Relaxed structures from a DFT study of these cases:
- MoO2Cl2 adsorbed on a full inhibitor layer of butanal (bound by butanal → C4H7O* + ½ H2; 5.6 per nm²) on bare TiN(100)
- the reaction MoO2Cl2 → MoO2Cl* + Cl* at a full inhibitor layer of butanal (bound by butanal → C4H7O* + ½ H2; 5.6 per nm²) on bare TiN(100)
- the reaction [C4H7O]* + MoO2Cl2 → Cl* + [C4H7O]MoO2Cl* at a full inhibitor layer of butanal (bound by butanal → C4H7O* + ½ H2; 5.6 per nm²) on bare TiN(100)
- MoO2Cl2 adsorbed on a full inhibitor layer of butanal (bound by butanal → C4H7O* + ½ H2; 5.6 per nm²), less one molecule per cell, on bare TiN(100)

They can include metastable forms and reference structures, such as a clean host or a free molecule. Learned potentials proposed many of the starting structures, and made any amorphous part.

A slab (C36H63N80O9Ti80), relaxed in r2SCAN+rVV10 with the first 80 atoms held:
268
Lattice="13.3585 0 0 0 13.3585 0 0 0 27.5" pbc="T T F"
N 0 0 6
N 6.679 0 6
Ti 4.676 0.668 6
Ti 11.355 0.668 6
N 2.672 1.336 6
N 9.351 1.336 6
Ti 0.668 2.004 6
Ti 7.347 2.004 6
N 5.343 2.672 6
N 12.023 2.672 6
Ti 3.34 3.34 6
Ti 10.019 3.34 6
N 1.336 4.008 6
N 8.015 4.008 6
Ti 6.011 4.676 6
Ti 12.691 4.676 6
N 4.008 5.343 6
N 10.687 5.343 6
Ti 2.004 6.011 6
Ti 8.683 6.011 6
N 0 6.679 6
N 6.679 6.679 6
Ti 4.676 7.347 6
Ti 11.355 7.347 6
N 2.672 8.015 6
N 9.351 8.015 6
Ti 0.668 8.683 6
Ti 7.347 8.683 6
N 5.343 9.351 6
N 12.023 9.351 6
Ti 3.34 10.019 6
Ti 10.019 10.019 6
N 1.336 10.687 6
N 8.015 10.687 6
Ti 6.011 11.355 6
Ti 12.691 11.355 6
N 4.008 12.023 6
N 10.687 12.023 6
Ti 2.004 12.691 6
Ti 8.683 12.691 6
Ti 0 0 8.112
Ti 6.679 0 8.112
N 4.676 0.668 8.112
N 11.355 0.668 8.112
Ti 2.672 1.336 8.112
Ti 9.351 1.336 8.112
N 0.668 2.004 8.112
N 7.347 2.004 8.112
Ti 5.343 2.672 8.112
Ti 12.023 2.672 8.112
N 3.34 3.34 8.112
N 10.019 3.34 8.112
Ti 1.336 4.008 8.112
Ti 8.015 4.008 8.112
N 6.011 4.676 8.112
N 12.691 4.676 8.112
Ti 4.008 5.343 8.112
Ti 10.687 5.343 8.112
N 2.004 6.011 8.112
N 8.683 6.011 8.112
Ti 0 6.679 8.112
Ti 6.679 6.679 8.112
N 4.676 7.347 8.112
N 11.355 7.347 8.112
Ti 2.672 8.015 8.112
Ti 9.351 8.015 8.112
N 0.668 8.683 8.112
N 7.347 8.683 8.112
Ti 5.343 9.351 8.112
Ti 12.023 9.351 8.112
N 3.34 10.019 8.112
N 10.019 10.019 8.112
Ti 1.336 10.687 8.112
Ti 8.015 10.687 8.112
N 6.011 11.355 8.112
N 12.691 11.355 8.112
Ti 4.008 12.023 8.112
Ti 10.687 12.023 8.112
N 2.004 12.691 8.112
N 8.683 12.691 8.112
Ti 4.665 0.629 10.208
Ti 11.366 0.67 10.227
N 2.675 1.339 10.227
N 9.36 1.331 10.249
Ti 0.668 1.987 10.22
Ti 7.374 2.018 10.203
N 5.345 2.666 10.229
N 12.022 2.675 10.234
Ti 3.332 3.369 10.209
Ti 10.006 3.357 10.215
N 1.33 4.008 10.241
Ti 6.021 4.693 10.235
Ti 12.686 4.681 10.22
Ti 2.03 6.012 10.226
Ti 8.696 6.002 10.237
N 0.001 6.683 10.238
Ti 4.674 7.336 10.246
Ti 11.332 7.359 10.224
Ti 0.647 8.691 10.226
Ti 7.349 8.696 10.25
Ti 3.37 10.028 10.221
Ti 10.025 10.002 10.229
N 1.338 10.683 10.234
Ti 6.015 11.326 10.217
Ti 12.684 11.361 10.228
N 10.684 12.021 10.238
Ti 1.987 12.69 10.219
Ti 8.68 12.67 10.22
N 6.681 13.354 10.231
N 13.357 -0.001 10.264
N 8.012 4.011 10.266
N 4.018 5.345 10.272
N 10.692 5.348 10.262
N 6.687 6.685 10.277
N 2.669 8.023 10.254
N 9.342 8.013 10.275
N 5.347 9.337 10.28
N 12.021 9.354 10.269
N 8.019 10.683 10.27
N 4.008 12.02 10.258
Ti 6.676 -0.001 12.205
Ti 2.669 1.326 12.208
Ti 5.354 2.668 12.203
Ti 12.044 2.668 12.218
Ti 13.355 6.686 12.213
Ti 1.325 10.697 12.214
Ti 10.694 12.038 12.223
N 4.683 0.685 12.316
N 11.351 0.677 12.349
Ti 9.338 1.332 12.312
N 0.676 2.008 12.344
N 7.328 1.974 12.282
N 3.348 3.302 12.273
N 10.049 3.336 12.275
Ti 1.35 4.018 12.299
N 12.709 4.675 12.319
N 1.989 6.028 12.313
N 8.685 5.981 12.279
Ti 6.674 6.659 12.345
N 4.672 7.311 12.334
N 11.365 7.349 12.319
Ti 2.67 8.012 12.317
N 0.668 8.691 12.344
N 7.329 8.701 12.308
N 3.322 10.047 12.275
N 10.027 10.034 12.317
N 6.012 11.359 12.313
N 12.693 11.365 12.324
N 2 12.694 12.304
N 8.689 12.707 12.318
Ti 8.012 3.985 12.439
N 6.018 4.658 12.378
Ti 4.005 5.319 12.45
Ti 10.698 5.326 12.53
Ti 9.376 8.02 12.451
Ti 5.343 9.349 12.463
Ti 4.006 12.03 12.495
Ti 13.353 0.014 12.561
Ti 12.032 9.355 12.581
Ti 8.011 10.708 12.56
O 8.19 3.593 14.35
O 9.111 7.946 14.321
O 3.644 5.014 14.366
O 10.727 5.346 14.351
O 4.946 9.24 14.357
O 11.968 9.387 14.415
O 7.971 10.853 14.395
O 3.988 12.225 14.351
O 0.036 13.309 14.406
H 7.695 5.704 14.631
C 9.098 2.72 14.722
C 2.714 4.166 14.738
H 3.296 7.101 14.66
H 1.038 5.442 14.807
C 3.729 9.177 14.838
H 2.824 0.475 14.902
H 7.924 0.967 14.86
C 8.933 1.375 14.883
H 10.096 3.139 14.904
C 1.377 4.41 14.872
C 7.97 7.764 14.949
C 2.899 8.094 14.859
H 3.065 3.146 14.953
H 12.812 3.491 14.988
C 7.232 6.626 14.97
H 0.789 7.683 15.032
H 11 0.883 15.214
H 3.346 10.13 15.228
H 9.915 12.861 15.215
C 3.701 13.228 15.177
H 0.791 2.392 15.282
H 5.104 6.629 15.267
H 10.219 9.911 15.348
H 6.148 10.961 15.318
H 0.06 11.435 15.254
C 0.286 12.49 15.433
C 10.009 0.548 15.538
C 0.434 3.409 15.478
C 10.937 5.908 15.539
H 11.602 6.776 15.53
H 7.606 8.64 15.493
C 11.267 9.661 15.521
C 7.222 11.028 15.488
C 1.597 8.16 15.604
H 1.289 9.207 15.696
H 5.948 4.369 15.841
C 6.018 6.519 15.849
C 4.373 0.118 16.307
H 5.22 12.837 16.539
H 9.657 4.663 16.633
C 5.96 5.182 16.57
H 6.013 7.353 16.561
C 0.772 12.918 16.604
H 0.953 0.626 16.726
C 10.367 5.486 16.673
C 11.807 9.625 16.746
C 7.729 11.217 16.714
H 12.854 9.353 16.831
H 8.807 11.273 16.834
H 3.3 1.877 16.865
H 5.798 2.403 16.913
H 2.056 6.479 16.897
C 0.239 3.622 16.981
C 1.697 7.507 16.983
C 9.925 0.618 17.065
H 13.236 4.631 17.186
H 6.83 5.033 17.215
H 5.057 5.101 17.179
C 4.037 1.187 17.292
H 8.938 0.315 17.418
H 10.103 1.642 17.403
H 12.865 2.916 17.382
H 1.183 3.482 17.515
H 0.728 7.483 17.488
H 0.811 11.011 17.545
H 10.674 13.329 17.527
H 2.404 8.053 17.613
H 5.832 11.162 17.672
C 1.133 12.037 17.75
C 5.28 1.945 17.756
H 11.357 6.937 17.839
H 8.89 7.493 17.8
H 2.228 12.004 17.842
C 6.884 11.299 17.943
C 10.593 6.166 17.978
H 10.058 9.606 17.97
C 11.083 9.985 18.008
H 10.993 11.078 18.087
H 3.554 0.738 18.171
H 5.981 1.262 18.241
H 6.963 12.298 18.394
H 5.03 2.731 18.47
C 9.314 6.799 18.529
H 7.192 9.248 18.592
H 10.989 5.457 18.716
H 8.558 6.037 18.734
C 7.273 10.26 18.996
H 12.809 12.52 19.039
C 0.543 12.529 19.071
H 0.857 0.197 19.274
H 11.851 8.385 19.27
C 11.786 9.474 19.262
H 12.805 9.865 19.321
H 8.304 10.405 19.325
H 9.504 7.342 19.458
H 6.627 10.331 19.874
H 0.863 11.909 19.911
H 11.257 9.786 20.165

A slab (C36Cl2H63MoN80O11Ti80), relaxed in r2SCAN+rVV10 with the first 80 atoms held:
273
Lattice="13.3585 0 0 0 13.3585 0 0 0 27.5" pbc="T T F"
N 0 0 6
N 6.679 0 6
Ti 4.676 0.668 6
Ti 11.355 0.668 6
N 2.672 1.336 6
N 9.351 1.336 6
Ti 0.668 2.004 6
Ti 7.347 2.004 6
N 5.343 2.672 6
N 12.023 2.672 6
Ti 3.34 3.34 6
Ti 10.019 3.34 6
N 1.336 4.008 6
N 8.015 4.008 6
Ti 6.011 4.676 6
Ti 12.691 4.676 6
N 4.008 5.343 6
N 10.687 5.343 6
Ti 2.004 6.011 6
Ti 8.683 6.011 6
N 0 6.679 6
N 6.679 6.679 6
Ti 4.676 7.347 6
Ti 11.355 7.347 6
N 2.672 8.015 6
N 9.351 8.015 6
Ti 0.668 8.683 6
Ti 7.347 8.683 6
N 5.343 9.351 6
N 12.023 9.351 6
Ti 3.34 10.019 6
Ti 10.019 10.019 6
N 1.336 10.687 6
N 8.015 10.687 6
Ti 6.011 11.355 6
Ti 12.691 11.355 6
N 4.008 12.023 6
N 10.687 12.023 6
Ti 2.004 12.691 6
Ti 8.683 12.691 6
Ti 0 0 8.112
Ti 6.679 0 8.112
N 4.676 0.668 8.112
N 11.355 0.668 8.112
Ti 2.672 1.336 8.112
Ti 9.351 1.336 8.112
N 0.668 2.004 8.112
N 7.347 2.004 8.112
Ti 5.343 2.672 8.112
Ti 12.023 2.672 8.112
N 3.34 3.34 8.112
N 10.019 3.34 8.112
Ti 1.336 4.008 8.112
Ti 8.015 4.008 8.112
N 6.011 4.676 8.112
N 12.691 4.676 8.112
Ti 4.008 5.343 8.112
Ti 10.687 5.343 8.112
N 2.004 6.011 8.112
N 8.683 6.011 8.112
Ti 0 6.679 8.112
Ti 6.679 6.679 8.112
N 4.676 7.347 8.112
N 11.355 7.347 8.112
Ti 2.672 8.015 8.112
Ti 9.351 8.015 8.112
N 0.668 8.683 8.112
N 7.347 8.683 8.112
Ti 5.343 9.351 8.112
Ti 12.023 9.351 8.112
N 3.34 10.019 8.112
N 10.019 10.019 8.112
Ti 1.336 10.687 8.112
Ti 8.015 10.687 8.112
N 6.011 11.355 8.112
N 12.691 11.355 8.112
Ti 4.008 12.023 8.112
Ti 10.687 12.023 8.112
N 2.004 12.691 8.112
N 8.683 12.691 8.112
Ti 4.667 0.638 10.213
Ti 11.374 0.671 10.224
N 2.675 1.337 10.229
Ti 0.667 1.988 10.22
Ti 7.354 2.014 10.206
N 5.346 2.668 10.245
N 12.024 2.676 10.233
Ti 3.344 3.356 10.212
Ti 10.018 3.367 10.211
N 1.333 4.007 10.244
N 8.016 4.017 10.237
Ti 6.018 4.695 10.218
Ti 12.686 4.683 10.219
Ti 2.025 6.015 10.217
Ti 8.687 6.032 10.246
N 13.356 6.685 10.241
Ti 4.694 7.338 10.237
Ti 11.323 7.354 10.229
Ti 0.647 8.691 10.224
Ti 3.368 10.024 10.223
Ti 10.016 9.989 10.239
N 1.338 10.682 10.235
Ti 6.013 11.324 10.22
Ti 12.683 11.364 10.23
N 10.682 12.018 10.241
Ti 1.988 12.688 10.222
Ti 8.68 12.669 10.22
N 6.68 13.351 10.228
N 0 0 10.263
N 9.359 1.336 10.252
N 4.012 5.345 10.257
N 10.688 5.351 10.261
N 6.685 6.679 10.277
N 2.675 8.022 10.262
N 9.342 8.016 10.282
Ti 7.35 8.674 10.251
N 5.351 9.337 10.283
N 12.018 9.353 10.27
N 8.016 10.678 10.274
N 4.008 12.019 10.256
Ti 6.679 0.004 12.201
Ti 2.668 1.325 12.211
Ti 12.036 2.671 12.221
Ti 0.008 6.683 12.217
Ti 1.322 10.698 12.216
Ti 10.694 12.047 12.224
N 4.681 0.673 12.31
Ti 9.338 1.353 12.287
N 0.674 2.008 12.346
N 7.349 1.981 12.278
Ti 5.361 2.657 12.294
N 3.341 3.3 12.267
N 10.048 3.344 12.286
Ti 1.344 4.017 12.308
Ti 8.042 3.989 12.317
N 6.005 4.638 12.286
N 12.714 4.676 12.313
N 1.984 6.033 12.3
N 8.701 6.002 12.286
N 4.665 7.312 12.315
N 11.362 7.346 12.313
Ti 2.67 8.022 12.333
N 0.671 8.689 12.345
N 7.326 8.669 12.345
N 3.324 10.046 12.279
N 10.018 10.04 12.317
N 6.008 11.361 12.298
N 12.69 11.367 12.32
N 2 12.692 12.305
N 8.688 12.716 12.324
N 11.352 0.68 12.355
Ti 3.989 5.328 12.408
Ti 5.356 9.341 12.479
Ti 12.023 9.343 12.547
Ti 8.016 10.715 12.543
Ti 4.009 12.026 12.509
Ti 13.355 0.014 12.573
Ti 10.708 5.346 12.553
Ti 6.659 6.611 12.579
Ti 9.323 8.011 12.597
O 8.15 3.801 14.317
O 3.659 5.072 14.296
O 10.845 5.378 14.372
O 6.691 6.185 14.404
O 9.144 8.037 14.415
O 4.994 9.265 14.358
O 11.95 9.39 14.379
O 7.909 10.892 14.358
O 3.987 12.214 14.363
O 0.067 13.266 14.412
H 7.854 1.179 14.716
C 2.748 4.222 14.705
H 3.183 0.712 14.764
C 9.025 2.911 14.847
H 1.021 5.446 14.825
H 3.431 7.098 14.759
C 3.767 9.189 14.82
H 3.124 3.22 14.935
C 1.412 4.433 14.864
C 2.975 8.079 14.877
C 8.832 1.581 14.96
Cl 5.545 2.684 14.966
H 6.62 12.357 15.029
H 10.096 13.209 14.96
H 0.877 7.594 15.072
H 7.295 8.578 15.104
H 10.393 10.507 15.132
H 0.254 11.338 15.099
H 0.853 2.381 15.166
H 9.946 3.382 15.179
H 12.88 3.526 15.205
H 3.356 10.149 15.157
C 3.726 13.215 15.197
C 7.357 11.606 15.34
H 11.25 7.123 15.371
C 8.272 8.218 15.42
C 11.309 9.969 15.396
C 0.387 12.389 15.371
H 11.651 1.77 15.47
C 0.561 3.378 15.517
C 11.184 6.041 15.485
C 9.796 0.657 15.648
Mo 6.676 4.747 15.573
C 1.658 8.159 15.6
H 1.304 9.197 15.593
C 11.032 1.303 16.239
H 9.238 0.131 16.428
C 4.061 13.251 16.492
C 7.657 11.407 16.627
C 0.82 12.744 16.586
H 11.654 0.551 16.727
H 11.286 4.352 16.71
C 11.393 5.432 16.658
C 8.519 7.992 16.716
C 11.746 9.9 16.658
H 0.915 0.448 16.803
H 3.341 1.863 16.769
O 7.829 4.714 16.777
H 8.344 10.597 16.841
H 12.637 9.309 16.856
H 4.574 12.391 16.91
H 10.763 2.064 16.977
C 0.646 3.427 17.042
Cl 4.938 5.451 16.963
C 1.765 7.647 17.035
H 9.491 7.621 17.023
H 2.092 6.605 17.052
H 6.499 8.32 17.288
C 3.708 1.036 17.385
H 1.661 3.195 17.373
H 0.4 4.421 17.413
H 0.816 10.791 17.432
H 6.668 13.121 17.392
H 13.318 2.71 17.501
H 10.198 11.102 17.464
H 0.805 7.714 17.552
H 2.502 8.23 17.593
H 2.339 11.636 17.572
C 1.251 11.774 17.638
H 5.704 1.853 17.7
H 11.502 7.218 17.805
C 7.482 8.255 17.767
C 11.14 10.656 17.788
C 7.092 12.187 17.766
C 11.677 6.146 17.937
H 2.869 0.747 18.031
H 11.797 11.503 18.025
H 12.734 6.048 18.214
H 7.657 9.242 18.22
H 6.256 11.63 18.214
C 4.839 1.532 18.284
H 7.302 6.225 18.538
H 8.951 13.058 18.511
H 9.769 5.598 18.812
H 4.508 2.385 18.878
C 7.453 7.239 18.905
H 10.203 9.034 18.893
C 8.102 12.474 18.875
H 5.166 0.748 18.97
C 10.826 5.588 19.077
C 10.942 9.823 19.052
C 0.912 12.218 19.06
H 13.198 12.364 19.197
H 11.105 4.551 19.284
H 8.495 11.544 19.291
H 1.401 13.165 19.301
H 11.88 9.345 19.35
H 8.39 7.263 19.466
H 6.644 7.471 19.6
H 7.636 13.034 19.687
H 1.246 11.478 19.79
H 10.606 10.441 19.886
H 10.964 6.161 19.996

A slab (C36Cl2H63MoN80O11Ti80), relaxed in r2SCAN+rVV10 with the first 80 atoms held:
273
Lattice="13.3585 0 0 0 13.3585 0 0 0 27.5" pbc="T T F"
N 0 0 6
N 6.679 0 6
Ti 4.676 0.668 6
Ti 11.355 0.668 6
N 2.672 1.336 6
N 9.351 1.336 6
Ti 0.668 2.004 6
Ti 7.347 2.004 6
N 5.343 2.672 6
N 12.023 2.672 6
Ti 3.34 3.34 6
Ti 10.019 3.34 6
N 1.336 4.008 6
N 8.015 4.008 6
Ti 6.011 4.676 6
Ti 12.691 4.676 6
N 4.008 5.343 6
N 10.687 5.343 6
Ti 2.004 6.011 6
Ti 8.683 6.011 6
N 0 6.679 6
N 6.679 6.679 6
Ti 4.676 7.347 6
Ti 11.355 7.347 6
N 2.672 8.015 6
N 9.351 8.015 6
Ti 0.668 8.683 6
Ti 7.347 8.683 6
N 5.343 9.351 6
N 12.023 9.351 6
Ti 3.34 10.019 6
Ti 10.019 10.019 6
N 1.336 10.687 6
N 8.015 10.687 6
Ti 6.011 11.355 6
Ti 12.691 11.355 6
N 4.008 12.023 6
N 10.687 12.023 6
Ti 2.004 12.691 6
Ti 8.683 12.691 6
Ti 0 0 8.112
Ti 6.679 0 8.112
N 4.676 0.668 8.112
N 11.355 0.668 8.112
Ti 2.672 1.336 8.112
Ti 9.351 1.336 8.112
N 0.668 2.004 8.112
N 7.347 2.004 8.112
Ti 5.343 2.672 8.112
Ti 12.023 2.672 8.112
N 3.34 3.34 8.112
N 10.019 3.34 8.112
Ti 1.336 4.008 8.112
Ti 8.015 4.008 8.112
N 6.011 4.676 8.112
N 12.691 4.676 8.112
Ti 4.008 5.343 8.112
Ti 10.687 5.343 8.112
N 2.004 6.011 8.112
N 8.683 6.011 8.112
Ti 0 6.679 8.112
Ti 6.679 6.679 8.112
N 4.676 7.347 8.112
N 11.355 7.347 8.112
Ti 2.672 8.015 8.112
Ti 9.351 8.015 8.112
N 0.668 8.683 8.112
N 7.347 8.683 8.112
Ti 5.343 9.351 8.112
Ti 12.023 9.351 8.112
N 3.34 10.019 8.112
N 10.019 10.019 8.112
Ti 1.336 10.687 8.112
Ti 8.015 10.687 8.112
N 6.011 11.355 8.112
N 12.691 11.355 8.112
Ti 4.008 12.023 8.112
Ti 10.687 12.023 8.112
N 2.004 12.691 8.112
N 8.683 12.691 8.112
Ti 4.67 0.636 10.217
Ti 11.372 0.672 10.223
N 2.676 1.336 10.229
Ti 0.668 1.988 10.218
Ti 7.354 2.009 10.212
N 5.346 2.665 10.248
N 12.024 2.677 10.229
Ti 3.346 3.354 10.213
Ti 10.016 3.364 10.211
N 1.334 4.007 10.242
N 8.015 4.016 10.234
Ti 6.017 4.692 10.219
Ti 12.688 4.684 10.216
Ti 2.026 6.014 10.217
Ti 8.685 6.031 10.241
N 13.357 6.686 10.239
Ti 4.694 7.335 10.24
Ti 11.325 7.359 10.225
Ti 0.646 8.693 10.223
Ti 3.369 10.025 10.224
Ti 10.016 9.993 10.239
N 1.339 10.683 10.235
Ti 6.016 11.325 10.225
Ti 12.684 11.364 10.229
N 10.682 12.02 10.241
Ti 1.989 12.688 10.221
Ti 8.679 12.672 10.223
N 6.681 13.35 10.235
N 0 0 10.261
N 9.359 1.336 10.253
N 4.012 5.343 10.26
N 10.689 5.353 10.259
N 6.684 6.678 10.276
N 2.674 8.022 10.261
N 9.341 8.017 10.28
Ti 7.348 8.676 10.253
N 5.349 9.337 10.284
N 12.018 9.356 10.269
N 8.016 10.679 10.278
N 4.009 12.018 10.259
Ti 6.683 0.002 12.215
Ti 2.666 1.324 12.21
Ti 12.039 2.673 12.214
Ti 0.007 6.686 12.214
Ti 1.324 10.699 12.215
Ti 10.693 12.049 12.223
N 4.68 0.669 12.316
N 11.352 0.682 12.342
Ti 9.338 1.357 12.3
N 0.675 2.008 12.341
N 7.353 1.978 12.292
Ti 5.362 2.652 12.299
N 3.341 3.296 12.266
N 10.053 3.352 12.278
Ti 1.343 4.016 12.305
Ti 8.038 3.993 12.309
N 6.003 4.634 12.286
N 12.715 4.677 12.308
N 1.982 6.032 12.299
N 8.699 6 12.279
N 4.663 7.308 12.315
N 11.363 7.353 12.306
Ti 2.666 8.019 12.328
N 0.67 8.691 12.344
N 7.323 8.67 12.343
N 3.322 10.045 12.278
N 10.022 10.043 12.318
N 6.01 11.357 12.309
N 12.691 11.37 12.319
N 1.999 12.692 12.305
N 8.693 12.716 12.327
Ti 3.987 5.324 12.412
Ti 10.712 5.353 12.536
Ti 5.351 9.338 12.474
Ti 4.009 12.025 12.515
Ti 13.354 0.014 12.574
Ti 6.654 6.605 12.582
Ti 9.326 8.008 12.568
Ti 12.026 9.35 12.557
Ti 8.018 10.715 12.567
O 8.14 3.803 14.317
O 3.641 5.054 14.299
O 10.851 5.41 14.353
O 6.675 6.165 14.402
O 9.141 8.026 14.387
O 4.972 9.254 14.358
O 11.963 9.396 14.391
O 7.941 10.894 14.374
O 3.96 12.196 14.375
O 0.023 13.294 14.403
H 3.266 0.743 14.745
C 2.73 4.202 14.702
C 9.111 2.988 14.77
C 1.39 4.408 14.85
H 0.999 5.421 14.81
H 3.417 7.08 14.763
C 3.741 9.172 14.814
H 3.109 3.201 14.935
H 10.045 3.52 14.946
C 2.958 8.059 14.881
H 8.145 1.096 14.961
C 9.078 1.655 14.981
Cl 5.558 2.652 14.992
H 0.85 7.598 15.032
H 7.245 8.506 14.983
H 11.212 1.478 15.149
H 3.321 10.132 15.138
H 10.245 10.234 15.144
H 0.856 2.356 15.189
H 12.857 3.471 15.159
H 0.006 11.421 15.249
C 3.666 13.187 15.211
C 8.23 8.228 15.349
H 10.372 13.322 15.299
H 11.228 7.126 15.409
C 11.223 9.832 15.416
C 0.535 3.355 15.504
C 11.153 6.042 15.493
H 6.226 11.171 15.459
C 7.3 11.364 15.452
C 0.171 12.48 15.456
C 10.313 1.021 15.578
Mo 6.669 4.735 15.585
C 1.633 8.129 15.592
H 1.291 9.171 15.624
C 7.93 12 16.446
H 9.004 12.131 16.362
C 3.819 13.164 16.54
H 11.201 4.326 16.688
C 11.317 5.407 16.658
C 8.439 8.121 16.664
C 11.628 9.779 16.69
C 0.494 12.92 16.677
H 0.635 0.632 16.809
H 3.147 1.797 16.774
O 7.823 4.724 16.786
H 12.597 9.337 16.906
C 0.576 3.46 17.029
Cl 4.927 5.444 16.963
H 2.044 6.513 16.982
C 1.712 7.553 17.005
H 9.416 7.837 17.042
H 4.2 12.257 17.001
C 10.365 1.167 17.098
H 6.377 8.367 17.11
H 0.342 4.474 17.35
C 3.474 0.969 17.41
H 10.406 2.224 17.373
H 1.575 3.22 17.4
H 11.246 0.665 17.504
H 13.216 2.781 17.497
H 0.741 7.592 17.502
H 9.784 10.396 17.538
H 7.22 0.286 17.587
H 9.476 0.749 17.569
H 2.436 8.111 17.604
C 7.338 8.424 17.633
H 5.467 1.773 17.732
H 0.354 11.04 17.664
H 6.216 12.222 17.673
C 7.257 12.55 17.658
H 11.496 7.182 17.798
C 10.841 10.373 17.814
H 11.142 11.422 17.942
C 0.753 12.04 17.854
H 2.616 0.715 18.045
C 11.565 6.102 17.954
H 7.433 9.466 17.967
H 1.837 11.911 17.972
C 4.608 1.444 18.317
H 12.585 5.912 18.309
H 7.21 6.473 18.582
H 9.555 5.777 18.706
H 4.28 2.285 18.931
C 7.319 7.521 18.863
H 4.938 0.645 18.985
C 10.585 5.639 19.032
C 7.939 12.178 18.976
H 8.983 12.496 18.987
H 10.592 8.65 19.118
C 11.014 9.656 19.148
H 7.925 11.1 19.143
H 12.462 12.693 19.121
H 10.724 4.576 19.241
C 0.191 12.603 19.158
H 0.596 0.24 19.357
H 8.242 7.627 19.437
H 12.072 9.567 19.413
H 6.486 7.781 19.519
H 7.435 12.658 19.817
H 10.737 6.185 19.966
H 10.514 10.202 19.95
H 0.445 11.964 20.006
